Relaxed surfaces of La5Ge3 (P63/mcm)

Miller indices refer to the conventional cell with roughly a = 8.8 Å, c = 6.8 Å. A slab's termination, or an adsorbate's site, needn't be the most stable one. Unless it was free, the lattice is the bulk crystal's, which may come from another functional.

A (0001) slab (12 Ge and 20 La atoms), relaxed in PBEsol with the first 14 atoms held:
32
Lattice="8.913 0 0 -4.4565 7.7189 0 0 0 29.1855" pbc="T T F"
Ge 3.498 0 12.9
La 6.695 0 12.9
La 1.109 1.921 12.9
Ge -1.749 3.029 12.9
Ge 2.708 4.69 12.9
La -3.348 5.798 12.9
La 4.457 2.573 14.593
La 0 5.146 14.593
La 2.218 0 16.286
Ge 5.415 0 16.286
La -1.109 1.921 16.286
Ge 1.749 3.029 16.286
Ge -2.708 4.69 16.286
La 3.348 5.798 16.286
La 4.457 2.573 8.029
Ge 5.482 0.232 9.626
Ge 1.917 2.855 9.626
Ge 5.971 4.631 9.626
La -1.09 2.158 9.763
La 3.133 5.696 9.763
La -2.042 7.584 9.763
La 0 5.146 11.085
La 4.457 2.573 11.497
La 0 5.146 17.689
La 4.457 2.573 18.101
La 6.499 0.135 19.422
La 1.324 2.023 19.422
La 5.547 5.561 19.422
Ge -1.514 3.088 19.56
Ge 2.54 4.864 19.56
Ge -1.025 7.487 19.56
La 0 5.146 21.156

A (0001) slab (12 Ge and 20 La atoms), relaxed in PBEsol with the first 16 atoms held:
32
Lattice="8.913 0 0 -4.4565 7.7189 0 0 0 27.4923" pbc="T T F"
La 2.218 0 11.206
Ge 5.415 0 11.206
La -1.109 1.921 11.206
Ge 1.749 3.029 11.206
Ge -2.708 4.69 11.206
La 3.348 5.798 11.206
La 4.457 2.573 12.9
La 0 5.146 12.9
Ge 3.498 0 14.593
La 6.695 0 14.593
La 1.109 1.921 14.593
Ge -1.749 3.029 14.593
Ge 2.708 4.69 14.593
La -3.348 5.798 14.593
La 4.457 2.573 16.286
La 0 5.146 16.286
La 6.265 0 7.931
La 1.324 2.293 7.931
La -3.133 5.426 7.931
Ge 3.18 0 8.215
Ge -1.59 2.754 8.215
Ge 2.866 4.965 8.215
La 4.457 2.573 9.483
La 0 5.146 9.483
La 2.209 0 17.745
La -1.105 1.913 17.745
La 3.352 5.806 17.745
Ge 5.341 0 18.075
Ge 1.786 3.094 18.075
Ge -2.67 4.625 18.075
La 4.457 2.573 19.543
La 0 5.146 19.543

A (10-12) slab (24 Ge and 40 La atoms), relaxed in PBEsol with the first 28 atoms held:
64
Lattice="8.913 0 0 0 16.8581 0 0 0 27.3772" pbc="T T F"
La 1.109 6.52 11.367
La 3.348 14.949 11.367
La 4.457 1.725 11.621
La 0 10.154 11.621
Ge 3.498 4.762 12.138
La 6.695 4.762 12.138
Ge 0.959 13.191 12.138
La 6.674 13.191 12.138
La 4.457 7.798 12.655
La 0 16.227 12.655
La 1.109 3.003 12.91
La 3.348 11.432 12.91
Ge 7.164 1.988 13.355
Ge 6.205 10.417 13.355
Ge 2.708 0.467 14.022
Ge 1.749 8.896 14.022
La 7.804 7.881 14.468
La 5.565 16.31 14.468
La 4.457 3.086 14.722
La 0 11.515 14.722
La 2.218 6.122 15.239
Ge 5.415 6.122 15.239
La 2.239 14.551 15.239
Ge 7.954 14.551 15.239
La 0 0.73 15.756
La 4.457 9.159 15.756
La 7.804 4.363 16.011
La 5.565 12.792 16.011
Ge 1.492 6.176 8.291
Ge 2.965 14.605 8.291
La 4.277 0.393 8.392
La 0.18 8.822 8.392
La 7.647 5.296 8.529
La 5.722 13.725 8.529
Ge 5.391 3.357 9.161
Ge 7.978 11.786 9.161
La 2.29 3.499 9.289
La 4.326 6.395 9.292
La 2.166 11.928 9.289
La 0.131 14.824 9.292
La 7.77 1.66 10.119
La 5.599 10.089 10.119
Ge 1.771 0.641 10.271
Ge 2.686 9.07 10.271
Ge 7.142 7.499 10.597
Ge 6.227 15.928 10.597
Ge 1.771 3.384 16.78
Ge 2.686 11.813 16.78
Ge 6.227 1.813 17.107
Ge 7.142 10.242 17.107
La 3.314 0.794 17.258
La 1.143 9.223 17.258
La 4.587 4.489 18.085
La 6.623 7.385 18.089
La 8.782 12.918 18.085
La 6.747 15.814 18.089
Ge 3.522 7.527 18.216
Ge 0.935 15.956 18.216
La 1.266 5.588 18.848
La 3.191 14.017 18.848
La 8.733 2.062 18.985
La 4.636 10.491 18.985
Ge 7.421 4.707 19.086
Ge 5.948 13.136 19.086

A (10-10) slab (12 Ge and 20 La atoms), relaxed in PBEsol with the first 12 atoms held:
32
Lattice="6.7727 0 0 0 8.913 0 0 0 29.1573" pbc="T T F"
La 5.08 3.348 11.698
La 1.693 5.565 11.698
Ge 5.08 0.959 13.618
La 1.693 2.239 13.618
La 5.08 6.674 13.618
Ge 1.693 7.954 13.618
La 5.08 3.348 15.539
La 1.693 5.565 15.539
La 0 0 16.191
La 3.386 0 16.191
Ge 1.693 2.708 16.648
Ge 5.08 6.205 16.648
La 1.693 1.201 7.991
La 5.08 7.712 7.991
Ge 5.08 1.689 8.742
La 0 4.457 8.666
La 3.386 4.457 8.666
Ge 1.693 7.224 8.742
Ge 1.693 2.702 10.606
Ge 5.08 6.211 10.606
La 0 0 11.022
La 3.386 0 11.022
Ge 5.08 1.784 18.544
Ge 1.693 7.129 18.544
La 0 4.457 18.684
La 3.386 4.457 18.684
La 1.693 1.131 19.315
La 5.08 7.782 19.315
Ge 1.693 3.339 21.205
Ge 5.08 5.574 21.205
La 5.08 2.723 21.5
La 1.693 6.19 21.5

A (10-11) slab (18 Ge and 30 La atoms), relaxed in PBEsol with the first 22 atoms held:
48
Lattice="8.913 0 0 4.4565 10.2689 0 0 0 30.9248" pbc="T T F"
La 4.457 2.533 12.068
Ge 7.164 10.094 12.192
La 7.804 4.14 12.911
La 10.022 9.261 12.923
Ge 1.749 3.307 13.642
La 8.913 0.599 13.765
Ge 3.498 7.817 14.19
La 6.695 7.817 14.19
La 4.457 4.766 14.614
Ge 6.205 2.059 14.737
La 3.348 1.225 15.468
La 10.022 6.373 15.456
Ge 7.164 5.54 16.188
La 8.913 2.832 16.311
Ge 5.415 10.05 16.735
La 11.131 10.05 16.735
La 4.457 7 17.159
Ge 2.708 4.292 17.283
La 5.565 3.459 18.014
La 7.804 8.607 18.002
Ge 10.662 7.773 18.733
La 8.913 5.066 18.856
La 12.07 10.139 8.34
La 4.059 6.318 8.746
Ge 5.83 8.99 8.682
Ge 3.679 3.334 9.195
La 6.636 3.58 9.322
La 4.028 0.173 9.415
Ge 10.687 8.072 9.884
La 1.185 1.91 10.321
La 7.776 7.192 10.318
Ge 7.185 1.173 11.065
La 4.543 8.55 11.428
Ge 5.434 5.544 11.52
La 11.071 5.537 11.627
La 2.298 2.061 19.298
Ge 7.936 2.054 19.405
La 4.37 9.318 19.497
Ge 6.185 6.425 19.86
La 5.594 0.407 20.607
La 3.271 5.688 20.603
Ge 7.139 9.796 21.041
La 9.341 7.426 21.51
La 6.734 4.018 21.603
Ge 9.691 4.264 21.73
La 9.31 1.281 22.179
Ge 11.996 8.877 22.243
La 5.756 7.728 22.585

A (11-22) slab (24 Ge and 40 La atoms), relaxed in PBEsol with the first 32 atoms held:
64
Lattice="11.1943 0 0 0 15.4378 0 0 0 25.2651" pbc="T T F"
Ge 4.359 7.719 10.516
La 9.836 5.798 10.607
La 9.836 9.639 10.607
Ge 3.729 3.029 10.994
Ge 3.729 12.408 10.994
La 3.356 0 11.278
La 8.937 0 11.291
La 0.549 2.573 11.284
La 6.146 5.146 11.284
La 6.146 10.292 11.284
La 0.549 12.865 11.284
Ge 8.563 3.029 11.574
Ge 8.563 12.408 11.574
La 2.457 5.798 11.962
La 2.457 9.639 11.962
Ge 7.934 7.719 12.053
Ge 0.81 0 13.213
La 6.288 1.921 13.303
La 6.288 13.517 13.303
Ge 0.181 4.69 13.691
Ge 0.181 10.748 13.691
La 2.598 2.573 13.981
La 8.195 5.146 13.981
La 5.388 7.719 13.987
La 11.002 7.719 13.974
La 8.195 10.292 13.981
La 2.598 12.865 13.981
Ge 5.015 4.69 14.271
Ge 5.015 10.748 14.271
Ge 4.386 0 14.749
La 10.103 1.921 14.658
La 10.103 13.517 14.658
Ge 8.492 0 8.308
La 2.245 1.954 8.386
La 2.245 13.483 8.386
La 9.507 2.892 8.487
Ge 7.082 4.707 8.464
Ge 7.082 10.731 8.464
La 9.507 12.546 8.487
La 3.99 5.129 8.611
La 3.99 10.309 8.611
La 7.096 7.719 8.75
La 1.294 7.719 8.798
Ge 1.003 4.668 8.976
Ge 1.003 10.769 8.976
Ge 11.144 0 9.074
La 6.185 1.877 9.281
La 6.185 13.561 9.281
La 2.56 5.842 15.985
La 2.56 9.596 15.985
Ge 8.795 7.719 16.191
Ge 7.742 3.051 16.289
Ge 7.742 12.387 16.289
La 1.648 0 16.516
La 7.451 0 16.467
La 4.755 2.59 16.654
La 4.755 12.848 16.654
Ge 1.662 3.012 16.801
La 10.432 4.827 16.778
La 10.432 10.611 16.778
Ge 1.662 12.426 16.801
La 6.499 5.764 16.88
La 6.499 9.673 16.88
Ge 0.252 7.719 16.957
